Crystal record: Hf2NbV5S12 (P1)

This crystal was modelled from HfNb3O6 (R-3; itself a constructed crystal) by replacing O by S, then replacing 83.3% of the Nb by V in an ordered pattern.

HSE06: hybrid DFT (our DFT code), gave the structure
r2SCAN: meta-GGA DFT (our DFT code), relaxed for itself
MACE-MPA-0: machine-learned potential, relaxed for itself

Computing times, on virtual CPUs of a shared AMD EPYC server
Method | k-points | One run
HSE06 (our DFT code) | 2×2×2 | 67 s on 2 CPUs
r2SCAN (our DFT code) | 3×3×3 | 3.4 min on 1 CPU
LAK (VASP) | 3×3×3 | not given
r2SCAN-L (VASP) | 3×3×3 | not given
MACE-MPA-0 | n/a | under 1 s on 1 CPU
One run is the wall time to compute the 20-atom cell from scratch, at fixed geometry with those k-points, plus any analysis of its bands, orbitals and charges, which differs between methods. Semilocal runs correct the energies, forces and stresses of HSE06 (our DFT code) for a coarse k-mesh, and a single run's time leaves them out.

The formation energy's elemental references include the S8 molecule. The HSE06 k-mesh is coarse, which can put its gap about 0.05 eV off.

The crystal is triclinic (P1). Its primitive cell in fractional coordinates:
a, b, c = 7.683, 7.587, 7.597 Å; α, β, γ = 73.48°, 73.25°, 73.32°
S 0.6939 0.8598 0.4307
S 0.289 0.1443 0.5715
S 0.4295 0.7018 0.8536
S 0.5714 0.3078 0.1309
S 0.8494 0.432 0.6956
S 0.1497 0.5719 0.3008
S 0.9126 0.2405 0.3464
S 0.097 0.758 0.6512
S 0.3517 0.9029 0.2417
S 0.6524 0.0914 0.7797
S 0.2384 0.3487 0.9013
S 0.7602 0.6472 0.0979
V 0.4669 0.5911 0.241
V 0.5317 0.412 0.7651
V 0.2449 0.4674 0.5871
V 0.755 0.5348 0.411
V 0.4079 0.7571 0.5358
Nb 0.5949 0.2239 0.4667
Hf 0.2506 0.2496 0.2372
Hf 0.753 0.7578 0.755

Property | HSE06 | r2SCAN | MACE-MPA-0
Band gap (eV) | 1.34 | 0.74 | n/a
Formation energy (eV/atom) | −1.116 | −1.155 | −0.923
Volume per atom (Å³) | 19.81 | 19.83 | 19.67
Bulk modulus (GPa) | n/a | n/a | 49

PBEsol in our DFT code disagrees on the band gap, giving 0.38 eV.

At 0 K, HSE06 finds no imaginary vibration at the zone centre.